Relaxed point defects in TiNb2 (C2/m)

Each is one defect in a periodic cell, named by the atoms that it adds and removes. Nearby atoms may have rearranged, and its site needn't be the most stable one. Unless it was free, the lattice is the bulk crystal's, which may come from another functional.

Ni in place of one Ti atom (Nb36NiTi17), relaxed in r2SCAN:
54
Lattice="-6.98 -5.0233 4.792 6.98 -5.0233 -4.792 12.9476 0 4.737" pbc="T T T"
Ni 8.181 -5.023 -3.827
Nb 7.82 -6.596 -1.387
Nb 14.427 -5.023 -1.36
Nb 7.82 -3.45 -1.387
Nb 3.32 -6.718 -1.219
Nb 10.015 -5.023 -1.229
Nb 3.32 -3.329 -1.219
Ti 5.518 -5.023 -0.999
Ti 7.687 -8.351 0.984
Ti 1.036 -6.693 1.046
Ti 14.324 -6.705 1.019
Ti 7.703 -5.023 1.021
Ti 1.036 -3.354 1.046
Ti 14.324 -3.341 1.019
Ti 7.687 -1.696 0.984
Nb 16.599 -5.023 1.144
Nb 3.287 -8.385 1.19
Nb 9.936 -6.704 1.17
Nb 3.297 -5.023 1.171
Nb 9.936 -3.342 1.17
Nb 3.287 -1.661 1.19
Nb -1.064 -8.477 1.3
Nb 5.499 -6.701 1.301
Nb -1.157 -5.023 1.313
Nb 12.131 -5.023 1.296
Nb 5.499 -3.346 1.301
Nb -1.064 -1.569 1.3
Nb 0.781 -5.023 3.442
Nb 14.062 -5.023 3.436
Nb 14.126 -8.388 3.495
Nb 2.989 -6.698 3.545
Nb 7.458 -6.689 3.468
Nb 7.458 -3.358 3.468
Nb 2.989 -3.349 3.545
Nb 14.126 -1.658 3.495
Nb 9.642 -8.371 3.564
Nb -3.611 -5.023 3.572
Nb 9.641 -5.023 3.583
Nb 9.642 -1.676 3.564
Ti 5.249 -8.365 3.706
Ti 11.899 -6.77 3.735
Ti -1.373 -6.745 3.702
Ti 5.25 -5.023 3.743
Ti -1.373 -3.301 3.702
Ti 11.899 -3.276 3.735
Ti 5.249 -1.681 3.706
Nb 2.933 -5.023 5.942
Ti 7.322 -5.023 5.856
Nb 9.584 -6.703 5.968
Nb 9.584 -3.344 5.968
Nb 5.112 -6.697 6.059
Nb -1.481 -5.023 6.051
Nb 5.112 -3.35 6.059
Ti 4.911 -5.023 8.455

Ni in place of one Nb atom (Nb35NiTi18), relaxed in r2SCAN:
54
Lattice="-6.98 -5.0233 4.792 6.98 -5.0233 -4.792 12.9476 0 4.737" pbc="T T T"
Ti 8.003 -5.022 -3.716
Nb 7.773 -6.733 -1.297
Nb 9.967 -5.021 -1.314
Nb 14.588 -5.022 -1.301
Nb 7.772 -3.309 -1.297
Nb 3.345 -6.713 -1.112
Nb 3.346 -3.33 -1.114
Ti 5.604 -5.022 -0.968
Ti 14.365 -6.652 1.022
Ti 7.702 -5.02 1.021
Ti 14.366 -3.391 1.022
Ti 7.672 -8.468 1.086
Nb 9.96 -6.703 1.093
Ti 1.003 -6.647 1.084
Ti 1 -3.396 1.085
Nb 9.96 -3.338 1.095
Ti 7.672 -1.575 1.087
Nb 3.279 -8.388 1.182
Nb 12.116 -5.02 1.154
Nb 16.628 -5.021 1.243
Nb 3.276 -1.655 1.179
Nb 5.551 -6.735 1.319
Nb -1.263 -5.021 1.269
Nb 3.29 -5.021 1.268
Nb 5.549 -3.305 1.317
Nb -1.16 -8.344 1.357
Nb -1.163 -1.698 1.358
Nb 7.47 -6.722 3.44
Nb 7.467 -3.318 3.441
Ti 5.306 -8.472 3.531
Nb 14.108 -8.355 3.476
Nb 0.864 -5.022 3.51
Nb 9.656 -5.021 3.461
Nb 14.108 -5.022 3.481
Nb 14.107 -1.688 3.474
Ti 5.305 -1.565 3.529
Nb 9.688 -8.378 3.562
Nb 3.022 -6.699 3.571
Nb -3.676 -5.021 3.567
Nb 3.022 -3.342 3.57
Nb 9.687 -1.664 3.563
Ti 11.891 -6.688 3.658
Ti 5.271 -5.02 3.698
Ti 11.89 -3.354 3.659
Ti -1.417 -6.575 3.782
Ti -1.415 -3.466 3.781
Ti 7.316 -5.019 5.781
Nb 9.578 -6.693 5.934
Ni -1.509 -5.02 5.943
Nb 9.577 -3.349 5.935
Nb 5.179 -6.737 6.015
Nb 3.006 -5.02 5.985
Nb 5.178 -3.302 6.013
Ti 4.953 -5.02 8.507
